Relaxed structures: In0.8125Ga0.1875As0.6875P0.3125/In0.875Ga0.125As0.625P0.375 on InP(001)

Each layer is strained to the substrate's lattice, and an alloy is one quasirandom cell.

A superlattice of the two layers (33 As, 9 Ga, 39 In and 15 P atoms), relaxed in r2SCAN:
96
Lattice="8.3226 0 0 0 8.3226 0 0 0 36.0937" pbc="T T T"
In 4.22 8.31 0.643
In 8.248 8.268 0.607
Ga 4.182 4.192 0.735
In 8.304 4.211 0.704
As 2.064 0.015 2.1
P 2.177 4.164 2.051
As 6.154 4.258 2.238
As 6.245 8.224 2.279
In 2.094 2.141 3.633
In 2.104 6.2 3.597
In 6.236 2.084 3.718
Ga 6.22 6.239 3.708
As 8.255 6.24 5.092
As 4.229 6.254 5.138
As 0.019 2.077 5.244
As 4.147 2.069 5.26
In 4.194 4.2 6.75
In 8.289 4.212 6.732
In 0.012 8.265 6.78
In 4.142 8.281 6.799
As 2.073 4.176 8.252
P 2.08 8.299 8.283
As 6.249 4.27 8.359
As 6.234 8.208 8.389
In 2.065 2.051 9.773
In 6.266 2.097 9.815
In 2.095 6.261 9.803
Ga 6.23 6.215 9.86
P 4.245 6.154 11.239
P 8.237 6.243 11.162
P 0.01 2.074 11.276
As 4.16 2.177 11.36
In 0.026 4.197 12.688
Ga 4.148 4.254 12.712
In 4.197 8.245 12.723
In 8.284 8.283 12.689
P 2.186 4.208 14.083
As 6.156 4.264 14.167
As 2.072 8.305 14.219
As 6.249 8.221 14.324
In 6.217 2.129 15.697
In 2.123 2.174 15.651
In 2.097 6.171 15.714
Ga 6.236 6.192 15.7
As 0.009 2.14 17.208
As 4.281 6.201 17.182
As 8.213 6.179 17.154
As 4.167 2.119 17.287
In 8.264 8.309 18.685
In 8.265 4.173 18.842
In 4.228 8.288 18.751
In 4.228 4.195 18.868
P 2.075 4.193 20.227
As 2.064 8.291 20.191
P 6.258 4.17 20.445
As 6.267 8.316 20.406
In 2.079 2.114 21.677
Ga 6.25 2.126 21.738
In 2.038 6.209 21.754
Ga 6.291 6.198 21.773
As 4.246 2.089 23.165
As 8.242 2.088 23.17
As 4.256 6.234 23.174
P 8.226 6.229 23.163
In 4.189 0.001 24.747
In 8.289 4.207 24.71
In 8.284 8.271 24.691
In 4.187 4.16 24.763
As 2.058 4.179 26.285
As 6.258 4.176 26.332
As 2.057 8.303 26.274
As 6.257 8.306 26.328
In 2.024 2.079 27.851
In 6.291 2.082 27.864
In 2.071 6.241 27.906
In 6.245 6.238 27.915
As 4.166 2.092 29.375
P 8.31 2.084 29.395
P 4.167 6.229 29.379
P 8.31 6.24 29.402
In 8.275 0.004 30.875
In 4.194 4.206 30.927
In 8.289 4.159 30.888
In 4.204 8.277 30.877
P 2.069 4.168 32.313
As 2.084 8.322 32.371
P 6.253 4.178 32.465
As 6.23 8.315 32.545
In 2.11 2.15 33.84
Ga 6.223 2.175 33.816
In 2.044 6.178 33.844
Ga 6.273 6.157 33.856
As 8.213 2.113 35.239
P 8.219 6.204 35.22
As 4.279 2.216 35.338
As 4.25 6.118 35.293
